Relaxed surfaces of NaAu9Zn3 (C2/m)

Miller indices refer to the conventional cell with roughly a = 5.4 Å, b = 13.2 Å, c = 7.0 Å, beta = 109.1°. A slab's termination, or an adsorbate's site, needn't be the most stable one. Unless it was free, the lattice is the bulk crystal's, which may come from another functional.

A (001) slab (36 Au, 4 Na and 12 Zn atoms), relaxed in RPBE:
52
Lattice="5.4901 0 0 0 13.3523 0 0 0 28.2276" pbc="T T F"
Na 4.593 12.991 7.66
Au 0.016 6.1 8.331
Au 2.773 6.115 8.25
Zn 4.117 3.874 8.375
Zn 1.394 3.907 8.521
Au 4.125 8.591 8.684
Au 1.393 8.59 8.79
Au 2.734 1.762 9.142
Au 2.751 11.006 9.243
Au 5.489 1.902 9.432
Au 0.017 10.9 9.567
Zn 1.438 13.064 10.416
Zn 4.331 6.736 10.763
Au 4.106 13.106 10.789
Au 1.491 6.547 10.958
Au 0.373 4.072 11.736
Au 0.287 8.946 11.923
Au 3.233 2.226 11.959
Au 3.098 10.767 12.103
Au 0.522 1.265 12.489
Au 3.234 5.073 12.616
Au 0.42 11.76 12.669
Au 3.125 7.922 12.848
Zn 1.833 3.175 14.023
Zn 4.575 3.189 14.045
Na 0.407 6.504 14.095
Na 3.156 13.18 14.132
Zn 1.73 9.851 14.204
Zn 4.478 9.865 14.183
Au 0.438 1.246 15.38
Au 3.143 5.084 15.559
Au 0.329 11.749 15.612
Au 3.04 7.941 15.739
Au 0.465 4.091 16.125
Au 3.276 2.27 16.305
Au 0.329 8.902 16.268
Au 3.19 10.748 16.491
Au 2.072 13.223 17.27
Au 4.947 6.43 17.439
Zn 4.721 0.06 17.464
Zn 2.124 6.388 17.812
Au 3.545 4.224 18.661
Au 3.564 8.578 18.796
Au 0.812 4.33 18.985
Au 0.829 8.438 19.086
Au 2.17 1.914 19.438
Au 4.928 1.915 19.543
Zn 2.168 10.583 19.707
Zn 4.935 10.551 19.852
Au 3.547 12.776 19.897
Au 0.789 12.791 19.977
Na 4.46 6.315 20.568

A (001) slab with H added as an adsorbate (72 Au, 1 H, 8 Na and 24 Zn atoms), relaxed in RPBE with the first 58 atoms held:
105
Lattice="10.9802 0 0 0 13.3523 0 0 0 28.2276" pbc="T T F"
Na 4.593 12.991 6.41
Na 10.083 12.991 6.41
Au 2.773 6.115 7
Au 8.263 6.115 7
Zn 4.117 3.874 7.125
Zn 9.607 3.874 7.125
Au 0.016 6.1 7.081
Au 5.506 6.1 7.081
Zn 1.394 3.907 7.271
Zn 6.884 3.907 7.271
Au 4.125 8.591 7.434
Au 9.615 8.591 7.434
Au 1.393 8.59 7.54
Au 6.883 8.59 7.54
Au 2.734 1.762 7.892
Au 8.224 1.762 7.892
Au 2.751 11.006 7.993
Au 8.241 11.006 7.993
Au -0.001 1.902 8.182
Au 5.489 1.902 8.182
Au 0.017 10.9 8.317
Au 5.507 10.9 8.317
Zn 1.438 13.064 9.166
Zn 6.928 13.064 9.166
Zn 4.331 6.736 9.513
Zn 9.821 6.736 9.513
Au 4.106 13.106 9.539
Au 9.596 13.106 9.539
Au 1.491 6.547 9.708
Au 6.981 6.547 9.708
Au 0.373 4.072 10.486
Au 5.863 4.072 10.486
Au 3.233 2.226 10.709
Au 8.724 2.226 10.709
Au 0.287 8.946 10.673
Au 5.777 8.946 10.673
Au 3.098 10.767 10.853
Au 8.588 10.767 10.853
Au 0.522 1.265 11.239
Au 6.013 1.265 11.239
Au 3.234 5.073 11.366
Au 8.724 5.073 11.366
Au 0.42 11.76 11.419
Au 5.91 11.76 11.419
Au 3.125 7.922 11.598
Au 8.615 7.922 11.598
Zn 1.833 3.175 12.773
Zn 4.575 3.189 12.795
Zn 7.323 3.175 12.773
Zn 10.065 3.189 12.795
Na 0.407 6.504 12.845
Na 5.897 6.504 12.845
Zn 4.478 9.865 12.933
Zn 9.968 9.865 12.933
Na 3.156 13.18 12.882
Na 8.646 13.18 12.882
Zn 1.73 9.851 12.954
Zn 7.22 9.851 12.954
Au 5.92 1.23 14.093
Au 0.425 1.268 14.12
Au 3.162 5.087 14.27
Au 8.606 5.103 14.273
Au 0.312 11.783 14.31
Au 3.006 7.937 14.45
Au 5.815 11.726 14.383
Au 8.584 7.971 14.465
Au 0.466 4.117 14.871
Au 5.954 4.09 14.883
Au 5.833 8.866 15.019
Au 3.284 2.298 15.074
Au 8.756 2.299 15.061
Au 3.176 10.79 15.176
Au 8.669 10.808 15.197
Au 0.412 9.091 15.398
Au 2.051 13.261 15.991
Au 7.522 13.257 16.018
Au 10.375 6.437 16.149
Zn 4.703 0.095 16.184
Zn 10.166 0.082 16.18
Au 4.901 6.414 16.218
Zn 2.034 6.356 16.411
Zn 7.557 6.401 16.509
Au 8.966 4.254 17.428
Au 3.521 8.618 17.359
Au 9.012 8.644 17.395
Au 3.485 4.263 17.478
Au 0.744 4.359 17.73
Au 6.238 4.351 17.739
Zn 1.998 10.721 17.675
Au 6.269 8.442 17.855
Au 7.585 1.926 18.176
Au 2.099 1.951 18.249
Au 0.806 8.321 18.178
Au 4.861 1.93 18.283
Au 10.343 1.951 18.294
Zn 7.603 10.562 18.526
Zn 10.383 10.571 18.494
Zn 4.816 10.541 18.562
Au 0.708 12.823 18.63
Au 3.472 12.778 18.577
Au 8.954 12.786 18.628
Au 6.197 12.775 18.715
Na 9.729 6.395 19.366
Na 3.027 6.468 19.435
H 0.874 7.553 19.697

A (001) slab with H added as an adsorbate (72 Au, 1 H, 8 Na and 24 Zn atoms), relaxed in RPBE with the first 58 atoms held:
105
Lattice="10.9802 0 0 0 13.3523 0 0 0 28.2276" pbc="T T F"
Na 4.593 12.991 6.41
Na 10.083 12.991 6.41
Au 2.773 6.115 7
Au 8.263 6.115 7
Zn 4.117 3.874 7.125
Zn 9.607 3.874 7.125
Au 0.016 6.1 7.081
Au 5.506 6.1 7.081
Zn 1.394 3.907 7.271
Zn 6.884 3.907 7.271
Au 4.125 8.591 7.434
Au 9.615 8.591 7.434
Au 1.393 8.59 7.54
Au 6.883 8.59 7.54
Au 2.734 1.762 7.892
Au 8.224 1.762 7.892
Au 2.751 11.006 7.993
Au 8.241 11.006 7.993
Au -0.001 1.902 8.182
Au 5.489 1.902 8.182
Au 0.017 10.9 8.317
Au 5.507 10.9 8.317
Zn 1.438 13.064 9.166
Zn 6.928 13.064 9.166
Zn 4.331 6.736 9.513
Zn 9.821 6.736 9.513
Au 4.106 13.106 9.539
Au 9.596 13.106 9.539
Au 1.491 6.547 9.708
Au 6.981 6.547 9.708
Au 0.373 4.072 10.486
Au 5.863 4.072 10.486
Au 3.233 2.226 10.709
Au 8.724 2.226 10.709
Au 0.287 8.946 10.673
Au 5.777 8.946 10.673
Au 3.098 10.767 10.853
Au 8.588 10.767 10.853
Au 0.522 1.265 11.239
Au 6.013 1.265 11.239
Au 3.234 5.073 11.366
Au 8.724 5.073 11.366
Au 0.42 11.76 11.419
Au 5.91 11.76 11.419
Au 3.125 7.922 11.598
Au 8.615 7.922 11.598
Zn 1.833 3.175 12.773
Zn 4.575 3.189 12.795
Zn 7.323 3.175 12.773
Zn 10.065 3.189 12.795
Na 0.407 6.504 12.845
Na 5.897 6.504 12.845
Zn 4.478 9.865 12.933
Zn 9.968 9.865 12.933
Na 3.156 13.18 12.882
Na 8.646 13.18 12.882
Zn 1.73 9.851 12.954
Zn 7.22 9.851 12.954
Au 0.488 1.237 14.123
Au 5.907 1.254 14.163
Au 3.136 5.056 14.329
Au 8.63 5.069 14.328
Au 0.29 11.76 14.368
Au 5.807 11.783 14.374
Au 3.044 7.901 14.476
Au 8.529 7.902 14.477
Au 0.453 4.104 14.864
Au 5.941 4.114 14.868
Au 0.334 8.896 15.003
Au 5.826 8.924 15.019
Au 3.241 2.212 15.074
Au 8.784 2.274 15.058
Au 3.222 10.714 15.209
Au 8.654 10.701 15.234
Au 7.629 13.226 15.992
Au 2.064 13.136 16.083
Zn 10.28 0.165 16.249
Au 4.961 6.478 16.197
Au 10.466 6.453 16.198
Zn 4.707 0.08 16.303
Zn 7.65 6.432 16.601
Zn 2.156 6.47 16.613
Au 3.587 4.268 17.369
Au 9.076 4.268 17.439
Au 9.094 8.608 17.573
Au 3.594 8.652 17.643
Au 0.857 4.368 17.705
Au 6.345 4.37 17.709
Zn 2.147 10.898 17.708
Au 6.354 8.522 17.844
Au 0.871 8.57 17.842
Zn 7.697 10.796 17.885
Au 2.206 1.934 18.065
Au 4.954 2 18.333
Au 7.701 1.985 18.263
Au 10.476 1.992 18.368
Zn 4.975 10.623 18.643
Zn 10.437 10.624 18.633
Au 6.303 12.878 18.642
Au 9.109 12.875 18.641
Au 3.61 12.852 18.982
Au 0.803 12.852 19.107
Na 4.529 6.322 19.325
Na 10.066 6.357 19.33
H 2.265 12.633 20.13

A (001) slab (72 Au, 8 Na and 24 Zn atoms), relaxed in RPBE with the first 58 atoms held:
104
Lattice="10.9802 0 0 0 13.3523 0 0 0 28.2276" pbc="T T F"
Na 4.593 12.991 6.41
Na 10.083 12.991 6.41
Au 2.773 6.115 7
Au 8.263 6.115 7
Zn 4.117 3.874 7.125
Zn 9.607 3.874 7.125
Au 0.016 6.1 7.081
Au 5.506 6.1 7.081
Zn 1.394 3.907 7.271
Zn 6.884 3.907 7.271
Au 4.125 8.591 7.434
Au 9.615 8.591 7.434
Au 1.393 8.59 7.54
Au 6.883 8.59 7.54
Au 2.734 1.762 7.892
Au 8.224 1.762 7.892
Au 2.751 11.006 7.993
Au 8.241 11.006 7.993
Au -0.001 1.902 8.182
Au 5.489 1.902 8.182
Au 0.017 10.9 8.317
Au 5.507 10.9 8.317
Zn 1.438 13.064 9.166
Zn 6.928 13.064 9.166
Zn 4.331 6.736 9.513
Zn 9.821 6.736 9.513
Au 4.106 13.106 9.539
Au 9.596 13.106 9.539
Au 1.491 6.547 9.708
Au 6.981 6.547 9.708
Au 0.373 4.072 10.486
Au 5.863 4.072 10.486
Au 3.233 2.226 10.709
Au 8.724 2.226 10.709
Au 0.287 8.946 10.673
Au 5.777 8.946 10.673
Au 3.098 10.767 10.853
Au 8.588 10.767 10.853
Au 0.522 1.265 11.239
Au 6.013 1.265 11.239
Au 3.234 5.073 11.366
Au 8.724 5.073 11.366
Au 0.42 11.76 11.419
Au 5.91 11.76 11.419
Au 3.125 7.922 11.598
Au 8.615 7.922 11.598
Zn 1.833 3.175 12.773
Zn 4.575 3.189 12.795
Zn 7.323 3.175 12.773
Zn 10.065 3.189 12.795
Na 0.407 6.504 12.845
Na 5.897 6.504 12.845
Zn 4.478 9.865 12.933
Zn 9.968 9.865 12.933
Na 3.156 13.18 12.882
Na 8.646 13.18 12.882
Zn 1.73 9.851 12.954
Zn 7.22 9.851 12.954
Au 0.443 1.244 14.129
Au 5.93 1.233 14.11
Au 3.144 5.07 14.314
Au 8.624 5.088 14.31
Au 5.804 11.747 14.377
Au 0.312 11.758 14.359
Au 3.043 7.911 14.478
Au 8.532 7.941 14.498
Au 0.458 4.096 14.871
Au 5.955 4.087 14.872
Au 0.331 8.898 15.007
Au 5.827 8.903 15.027
Au 3.273 2.268 15.06
Au 8.767 2.28 15.059
Au 8.67 10.744 15.246
Au 3.186 10.701 15.271
Au 2.098 13.21 16
Au 7.558 13.228 16.016
Zn 4.742 0.117 16.228
Zn 10.204 0.082 16.21
Au 4.958 6.43 16.189
Au 10.435 6.434 16.191
Zn 2.132 6.392 16.575
Zn 7.621 6.405 16.582
Au 3.553 4.222 17.405
Au 9.041 4.235 17.422
Au 3.573 8.563 17.564
Au 9.057 8.585 17.576
Au 0.819 4.331 17.717
Au 6.311 4.328 17.718
Au 0.839 8.469 17.825
Au 6.32 8.459 17.862
Zn 2.172 10.733 17.953
Au 7.664 1.919 18.194
Au 2.175 1.944 18.256
Au 4.94 1.946 18.344
Au 10.419 1.941 18.312
Zn 7.668 10.584 18.53
Zn 4.905 10.565 18.618
Zn 10.448 10.576 18.584
Au 0.789 12.831 18.697
Au 3.559 12.826 18.671
Au 9.037 12.788 18.656
Au 6.282 12.797 18.752
Na 4.471 6.295 19.328
Na 9.995 6.316 19.324

A (001) slab (72 Au, 8 Na and 24 Zn atoms), relaxed in RPBE with the first 58 atoms held:
104
Lattice="10.9802 0 0 0 13.3523 0 0 0 28.2276" pbc="T T F"
Na 4.593 12.991 6.41
Na 10.083 12.991 6.41
Au 2.773 6.115 7
Au 8.263 6.115 7
Zn 4.117 3.874 7.125
Zn 9.607 3.874 7.125
Au 0.016 6.1 7.081
Au 5.506 6.1 7.081
Zn 1.394 3.907 7.271
Zn 6.884 3.907 7.271
Au 4.125 8.591 7.434
Au 9.615 8.591 7.434
Au 1.393 8.59 7.54
Au 6.883 8.59 7.54
Au 2.734 1.762 7.892
Au 8.224 1.762 7.892
Au 2.751 11.006 7.993
Au 8.241 11.006 7.993
Au -0.001 1.902 8.182
Au 5.489 1.902 8.182
Au 0.017 10.9 8.317
Au 5.507 10.9 8.317
Zn 1.438 13.064 9.166
Zn 6.928 13.064 9.166
Zn 4.331 6.736 9.513
Zn 9.821 6.736 9.513
Au 4.106 13.106 9.539
Au 9.596 13.106 9.539
Au 1.491 6.547 9.708
Au 6.981 6.547 9.708
Au 0.373 4.072 10.486
Au 5.863 4.072 10.486
Au 3.233 2.226 10.709
Au 8.724 2.226 10.709
Au 0.287 8.946 10.673
Au 5.777 8.946 10.673
Au 3.098 10.767 10.853
Au 8.588 10.767 10.853
Au 0.522 1.265 11.239
Au 6.013 1.265 11.239
Au 3.234 5.073 11.366
Au 8.724 5.073 11.366
Au 0.42 11.76 11.419
Au 5.91 11.76 11.419
Au 3.125 7.922 11.598
Au 8.615 7.922 11.598
Zn 1.833 3.175 12.773
Zn 4.575 3.189 12.795
Zn 7.323 3.175 12.773
Zn 10.065 3.189 12.795
Na 0.407 6.504 12.845
Na 5.897 6.504 12.845
Zn 4.478 9.865 12.933
Zn 9.968 9.865 12.933
Na 3.156 13.18 12.882
Na 8.646 13.18 12.882
Zn 1.73 9.851 12.954
Zn 7.22 9.851 12.954
Au 0.453 1.238 14.123
Au 5.944 1.238 14.121
Au 3.141 5.068 14.319
Au 8.631 5.066 14.32
Au 0.299 11.758 14.38
Au 5.786 11.757 14.38
Au 3.046 7.91 14.476
Au 8.537 7.908 14.476
Au 0.461 4.089 14.874
Au 5.95 4.088 14.873
Au 0.337 8.902 15.01
Au 5.828 8.901 15.01
Au 3.272 2.266 15.06
Au 8.76 2.264 15.061
Au 3.174 10.702 15.271
Au 8.668 10.7 15.27
Au 2.098 13.209 16.018
Au 7.587 13.206 16.014
Zn 4.742 0.147 16.235
Zn 10.232 0.145 16.237
Au 4.972 6.434 16.187
Au 10.461 6.434 16.188
Zn 2.156 6.412 16.587
Zn 7.647 6.414 16.589
Au 3.578 4.234 17.406
Au 9.069 4.234 17.405
Au 3.604 8.586 17.564
Au 9.094 8.584 17.571
Au 0.849 4.345 17.719
Au 6.339 4.345 17.717
Au 0.867 8.487 17.833
Au 6.357 8.49 17.834
Zn 2.199 10.742 18.006
Zn 7.69 10.75 17.977
Au 2.201 1.958 18.273
Au 7.69 1.957 18.267
Au 4.96 1.98 18.382
Au 10.45 1.98 18.383
Zn 4.959 10.595 18.591
Zn 10.45 10.594 18.593
Au 0.815 12.846 18.735
Au 3.584 12.844 18.688
Au 6.305 12.844 18.736
Au 9.075 12.843 18.689
Na 4.515 6.317 19.323
Na 10.003 6.312 19.329

A (001) slab with CO added as an adsorbate (72 Au, 1 C, 8 Na, 1 O and 24 Zn atoms), relaxed in RPBE with the first 58 atoms held:
106
Lattice="10.9802 0 0 0 13.3523 0 0 0 28.2276" pbc="T T F"
Na 4.593 12.991 6.41
Na 10.083 12.991 6.41
Au 2.773 6.115 7
Au 8.263 6.115 7
Zn 4.117 3.874 7.125
Zn 9.607 3.874 7.125
Au 0.016 6.1 7.081
Au 5.506 6.1 7.081
Zn 1.394 3.907 7.271
Zn 6.884 3.907 7.271
Au 4.125 8.591 7.434
Au 9.615 8.591 7.434
Au 1.393 8.59 7.54
Au 6.883 8.59 7.54
Au 2.734 1.762 7.892
Au 8.224 1.762 7.892
Au 2.751 11.006 7.993
Au 8.241 11.006 7.993
Au -0.001 1.902 8.182
Au 5.489 1.902 8.182
Au 0.017 10.9 8.317
Au 5.507 10.9 8.317
Zn 1.438 13.064 9.166
Zn 6.928 13.064 9.166
Zn 4.331 6.736 9.513
Zn 9.821 6.736 9.513
Au 4.106 13.106 9.539
Au 9.596 13.106 9.539
Au 1.491 6.547 9.708
Au 6.981 6.547 9.708
Au 0.373 4.072 10.486
Au 5.863 4.072 10.486
Au 3.233 2.226 10.709
Au 8.724 2.226 10.709
Au 0.287 8.946 10.673
Au 5.777 8.946 10.673
Au 3.098 10.767 10.853
Au 8.588 10.767 10.853
Au 0.522 1.265 11.239
Au 6.013 1.265 11.239
Au 3.234 5.073 11.366
Au 8.724 5.073 11.366
Au 0.42 11.76 11.419
Au 5.91 11.76 11.419
Au 3.125 7.922 11.598
Au 8.615 7.922 11.598
Zn 1.833 3.175 12.773
Zn 4.575 3.189 12.795
Zn 7.323 3.175 12.773
Zn 10.065 3.189 12.795
Na 0.407 6.504 12.845
Na 5.897 6.504 12.845
Zn 4.478 9.865 12.933
Zn 9.968 9.865 12.933
Na 3.156 13.18 12.882
Na 8.646 13.18 12.882
Zn 1.73 9.851 12.954
Zn 7.22 9.851 12.954
Au 0.441 1.232 14.11
Au 5.935 1.245 14.13
Au 3.136 5.088 14.311
Au 8.636 5.07 14.314
Au 0.315 11.748 14.378
Au 5.801 11.759 14.361
Au 3.044 7.94 14.497
Au 8.535 7.91 14.477
Au 0.467 4.085 14.872
Au 5.948 4.098 14.87
Au 0.339 8.906 15.027
Au 5.822 8.897 15.005
Au 3.277 2.279 15.057
Au 8.762 2.267 15.06
Au 3.179 10.746 15.244
Au 8.675 10.701 15.266
Au 2.07 13.229 16.018
Au 7.591 13.209 16.001
Zn 4.717 0.087 16.211
Zn 10.234 0.121 16.229
Au 4.951 6.435 16.197
Au 10.457 6.431 16.185
Zn 2.141 6.406 16.585
Zn 7.63 6.393 16.576
Au 3.562 4.235 17.419
Au 9.055 4.221 17.4
Au 3.578 8.585 17.575
Au 9.073 8.566 17.563
Au 0.833 4.33 17.718
Au 6.321 4.331 17.715
Au 6.34 8.473 17.82
Au 0.84 8.462 17.86
Zn 7.672 10.739 17.943
Au 2.185 1.922 18.197
Au 4.939 1.945 18.319
Au 7.676 1.946 18.26
Au 10.441 1.948 18.348
Zn 2.189 10.588 18.521
Zn 4.968 10.58 18.577
Zn 10.405 10.568 18.615
Au 3.557 12.793 18.656
Au 6.289 12.834 18.7
Au 9.06 12.828 18.676
Au 0.803 12.799 18.754
Na 9.981 6.294 19.317
Na 4.508 6.301 19.368
C 4.392 7.157 21.977
O 4.332 7.668 22.991

A (001) slab with CO added as an adsorbate (72 Au, 1 C, 8 Na, 1 O and 24 Zn atoms), relaxed in RPBE with the first 58 atoms held:
106
Lattice="10.9802 0 0 0 13.3523 0 0 0 28.2276" pbc="T T F"
Na 4.593 12.991 6.41
Na 10.083 12.991 6.41
Au 2.773 6.115 7
Au 8.263 6.115 7
Zn 4.117 3.874 7.125
Zn 9.607 3.874 7.125
Au 0.016 6.1 7.081
Au 5.506 6.1 7.081
Zn 1.394 3.907 7.271
Zn 6.884 3.907 7.271
Au 4.125 8.591 7.434
Au 9.615 8.591 7.434
Au 1.393 8.59 7.54
Au 6.883 8.59 7.54
Au 2.734 1.762 7.892
Au 8.224 1.762 7.892
Au 2.751 11.006 7.993
Au 8.241 11.006 7.993
Au -0.001 1.902 8.182
Au 5.489 1.902 8.182
Au 0.017 10.9 8.317
Au 5.507 10.9 8.317
Zn 1.438 13.064 9.166
Zn 6.928 13.064 9.166
Zn 4.331 6.736 9.513
Zn 9.821 6.736 9.513
Au 4.106 13.106 9.539
Au 9.596 13.106 9.539
Au 1.491 6.547 9.708
Au 6.981 6.547 9.708
Au 0.373 4.072 10.486
Au 5.863 4.072 10.486
Au 3.233 2.226 10.709
Au 8.724 2.226 10.709
Au 0.287 8.946 10.673
Au 5.777 8.946 10.673
Au 3.098 10.767 10.853
Au 8.588 10.767 10.853
Au 0.522 1.265 11.239
Au 6.013 1.265 11.239
Au 3.234 5.073 11.366
Au 8.724 5.073 11.366
Au 0.42 11.76 11.419
Au 5.91 11.76 11.419
Au 3.125 7.922 11.598
Au 8.615 7.922 11.598
Zn 1.833 3.175 12.773
Zn 4.575 3.189 12.795
Zn 7.323 3.175 12.773
Zn 10.065 3.189 12.795
Na 0.407 6.504 12.845
Na 5.897 6.504 12.845
Zn 4.478 9.865 12.933
Zn 9.968 9.865 12.933
Na 3.156 13.18 12.882
Na 8.646 13.18 12.882
Zn 1.73 9.851 12.954
Zn 7.22 9.851 12.954
Au 0.471 1.237 14.124
Au 5.926 1.249 14.136
Au 3.138 5.06 14.325
Au 8.631 5.069 14.327
Au 0.3 11.758 14.374
Au 5.792 11.769 14.37
Au 3.048 7.9 14.466
Au 8.533 7.91 14.476
Au 0.457 4.099 14.867
Au 5.947 4.103 14.867
Au 0.339 8.898 15.003
Au 5.827 8.909 15.009
Au 3.255 2.238 15.068
Au 8.77 2.271 15.064
Au 8.66 10.71 15.244
Au 3.197 10.692 15.26
Au 7.589 13.221 16.009
Au 2.107 13.152 16.052
Zn 10.243 0.151 16.225
Au 4.961 6.453 16.19
Au 10.46 6.454 16.189
Zn 4.718 0.083 16.266
Zn 7.64 6.442 16.602
Zn 2.147 6.456 16.61
Au 3.561 4.261 17.398
Au 9.053 4.277 17.433
Au 3.602 8.638 17.545
Au 9.099 8.613 17.574
Au 0.837 4.365 17.71
Au 6.319 4.369 17.709
Au 6.353 8.52 17.832
Au 0.882 8.59 17.828
Zn 7.66 10.783 17.91
Zn 2.278 10.893 17.907
Au 2.184 1.908 18.068
Au 7.66 1.98 18.237
Au 4.919 1.955 18.252
Au 10.43 2.002 18.346
Zn 4.932 10.618 18.619
Zn 10.432 10.633 18.6
Au 9.039 12.867 18.648
Au 0.79 12.873 18.745
Au 6.232 12.866 18.663
Na 4.507 6.359 19.314
Na 10.078 6.37 19.324
Au 3.534 12.786 19.342
C 3.367 13.078 21.427
O 3.293 12.512 22.433
